Relaxed structures: P21/m ZrS3(001) on Fm-3m PbS(110)

4 cells of ZrS3(001) on 3 of PbS(110), with [010] along [1-1-2]; the film is strained by +0.1% and +0.1% in the plane and +0.2% along its normal. The learned potential PET-MAD placed the film on the substrate, for up to three pairs of terminations. DFT then relaxed up to 6 Å on each side of the interface, with the rest of the substrate held and the rest of the film rigid, and the same atoms of each slab alone.

The strained slab of P21/m ZrS3(001) alone (72 S and 24 Zr atoms), relaxed in r2SCAN+rVV10:
96
Lattice="4.2033 5.9444 0 -8.4066 5.9444 0 0 0 38.4" pbc="T T F"
S -0.949 0.689 7.279
S -2.64 1.886 7.284
S -5.152 3.662 7.28
S 1.153 3.662 7.279
S -6.843 4.858 7.284
S -0.538 4.858 7.284
S -3.051 6.634 7.279
S -4.742 7.83 7.284
Zr -0.742 2.772 8.851
Zr -4.945 5.744 8.851
Zr 1.36 5.744 8.851
Zr -2.843 8.717 8.851
S -2.843 4.258 9.751
S -7.047 7.231 9.751
S -0.742 7.231 9.751
S -4.945 10.203 9.751
S -1.792 1.286 10.721
S -5.996 4.258 10.721
S 0.309 4.258 10.721
S -3.894 7.23 10.721
Zr -3.894 2.771 11.62
Zr -8.098 5.744 11.62
Zr -1.793 5.744 11.62
Zr -5.996 8.716 11.62
S 0.521 1.887 13.191
S -2.001 3.661 13.188
S -3.683 4.859 13.191
S 2.622 4.859 13.191
S -6.204 6.633 13.188
S 0.101 6.633 13.188
S -1.581 7.832 13.191
S -4.103 9.605 13.188
S -1.911 1.359 16.237
S -6.114 4.331 16.237
S 0.191 4.331 16.237
S -4.013 7.303 16.237
S -3.591 2.56 16.255
S -7.794 5.532 16.255
S -1.489 5.532 16.255
S -5.692 8.504 16.255
Zr -1.696 3.441 17.816
Zr -5.899 6.414 17.816
Zr 0.405 6.414 17.816
Zr -3.798 9.386 17.816
S 0.407 1.958 18.714
S -3.796 4.931 18.714
S 2.509 4.93 18.714
S -1.695 7.903 18.714
S -2.746 1.956 19.685
S -6.949 4.928 19.685
S -0.644 4.928 19.685
S -4.848 7.9 19.685
Zr -0.644 0.473 20.584
Zr -4.847 3.445 20.584
Zr 1.458 3.445 20.584
Zr -2.745 6.417 20.584
S -0.432 2.561 22.155
S -2.954 4.334 22.152
S -4.635 5.533 22.155
S 1.67 5.533 22.155
S -7.157 7.306 22.152
S -0.852 7.306 22.152
S -2.534 8.505 22.155
S -5.055 10.279 22.152
S -0.34 0.262 25.219
S -2.864 2.033 25.201
S -4.543 3.234 25.219
S 1.762 3.234 25.219
S -7.067 5.005 25.201
S -0.762 5.005 25.201
S -2.442 6.206 25.219
S -4.965 7.977 25.201
Zr -2.649 4.115 26.78
Zr -6.852 7.087 26.78
Zr -0.547 7.087 26.78
Zr -4.75 10.059 26.78
S -0.546 2.627 27.688
S -4.75 5.599 27.688
S 1.555 5.599 27.688
S -2.648 8.572 27.688
S -3.7 2.629 28.641
S -7.904 5.601 28.641
S -1.599 5.601 28.641
S -5.802 8.573 28.641
Zr -1.6 1.145 29.553
Zr -5.803 4.117 29.553
Zr 0.502 4.117 29.553
Zr -3.701 7.089 29.553
S 0.29 2.036 31.13
S -1.394 3.229 31.121
S -3.913 5.008 31.13
S 2.392 5.008 31.13
S -5.597 6.202 31.121
S 0.708 6.202 31.121
S -1.812 7.98 31.13
S -3.495 9.174 31.121
